Relaxed surfaces of BiSbS3 (R3m)

Miller indices refer to the conventional cell with roughly a = 4.0 Å, c = 27.6 Å. A slab's termination, or an adsorbate's site, needn't be the most stable one. Unless it was free, the lattice is the bulk crystal's, which may come from another functional.

A (0001) slab (2 Bi, 6 S and 2 Sb atoms), relaxed in r2SCAN+rVV10 with the first 4 atoms held:
10
Lattice="3.9544 0 0 -1.9772 3.4246 0 0 0 30.3273" pbc="T T F"
Bi 0 0 12.292
S 1.977 1.142 13.766
S 0 2.283 16.562
Sb 0 0 17.947
S 0 0 7.229
Sb 1.977 1.142 8.616
S 0 2.283 10.405
S 1.977 1.142 19.732
Bi 0 2.283 21.623
S 0 0 23.093

A (11-20) slab (6 Bi, 18 S and 6 Sb atoms), relaxed in r2SCAN+rVV10 with the first 10 atoms held:
30
Lattice="6.8492 0 0 2.2831 9.3316 0 0 0 24.3459" pbc="T T F"
Bi 4.566 1.873 11.184
S 2.283 3.347 11.184
S 6.849 6.143 11.184
Sb 4.566 7.528 11.184
S 2.283 9.319 11.184
Bi 1.142 1.873 13.162
S 5.708 3.347 13.162
S 3.425 6.143 13.162
Sb 7.991 7.528 13.162
S 5.708 9.319 13.162
Bi 4.415 1.89 7.108
S 2.233 3.183 7.092
S 6.974 6.213 7.24
Sb 4.911 7.468 7.228
S 2.297 9.303 7.254
S 3.473 0.016 8.786
Sb 8.239 7.65 8.905
Bi 1.049 1.841 8.974
S 5.569 3.256 8.973
S 3.63 6.214 8.965
Bi 4.473 1.841 15.372
S 2.144 3.256 15.373
S 7.055 6.214 15.381
Sb 4.814 7.65 15.441
S 0.048 0.016 15.56
S 3.549 6.213 17.106
Sb 8.336 7.468 17.118
S 5.721 9.303 17.092
Bi 0.991 1.89 17.238
S 5.658 3.183 17.254

A (0 1 -1 11) slab (6 Bi, 18 S and 6 Sb atoms), relaxed in r2SCAN+rVV10 with the first 12 atoms held:
30
Lattice="3.9544 0 0 1.9772 15.6445 0 0 0 27.1956" pbc="T T F"
S 1.977 13.811 11.315
Sb 3.954 15.554 11.746
S 1.977 8.479 11.795
S 3.954 1.893 12.503
Bi 1.977 3.935 13.336
S 3.954 11.063 13.358
S 3.954 5.73 13.838
Sb 1.977 12.805 13.789
S 3.954 14.789 14.545
Bi 3.954 1.186 15.378
S 1.977 8.314 15.401
S 1.977 2.981 15.88
S 3.954 3.536 7.333
Sb 1.977 5.432 7.861
S 3.954 7.21 8.449
S 1.977 0.766 9.199
Bi 1.977 9.64 9.373
Sb 3.954 2.502 9.564
S 3.954 11.232 9.814
S 1.977 4.653 10.255
Bi 3.954 6.713 11.229
Sb 3.954 10.01 15.985
S 1.977 12.04 16.791
S 3.954 5.599 17.14
Bi 3.954 14.187 17.518
Sb 1.977 7.068 17.662
S 3.954 0.328 17.982
S 3.954 9.356 18.524
Bi 1.977 11.215 19.297
S 3.954 13.072 19.891

A (01-18) slab (6 Bi, 18 S and 6 Sb atoms), relaxed in r2SCAN+rVV10 with the first 10 atoms held:
30
Lattice="3.9544 0 0 0 13.0566 0 0 0 28.0057" pbc="T T F"
S 0 12.656 12.125
Sb 1.977 1.388 12.278
S 0 3.466 12.715
Bi 1.977 5.613 13.218
S 0 7.465 13.433
S 1.977 10.261 14.573
Sb 0 12.05 14.726
S 1.977 1.071 15.162
Bi 0 3.218 15.666
S 1.977 5.069 15.881
S 0 4.271 7.36
Sb 1.977 6.205 7.563
S 0 8.078 7.859
Bi 1.977 10.645 8.194
S 0 12.285 8.443
S 1.977 1.876 9.631
Sb 0 3.631 9.749
S 1.977 5.884 10.049
Bi 0 8.09 10.631
S 1.977 9.946 10.746
S 0 7.699 17.375
Sb 1.977 9.491 17.518
S 0 11.641 17.896
Bi 1.977 0.859 18.148
S 0 2.67 18.367
S 1.977 5.337 19.375
Sb 0 6.857 19.757
S 1.977 9.348 20.051
Bi 0 11.371 20.492
S 1.977 0.216 20.721
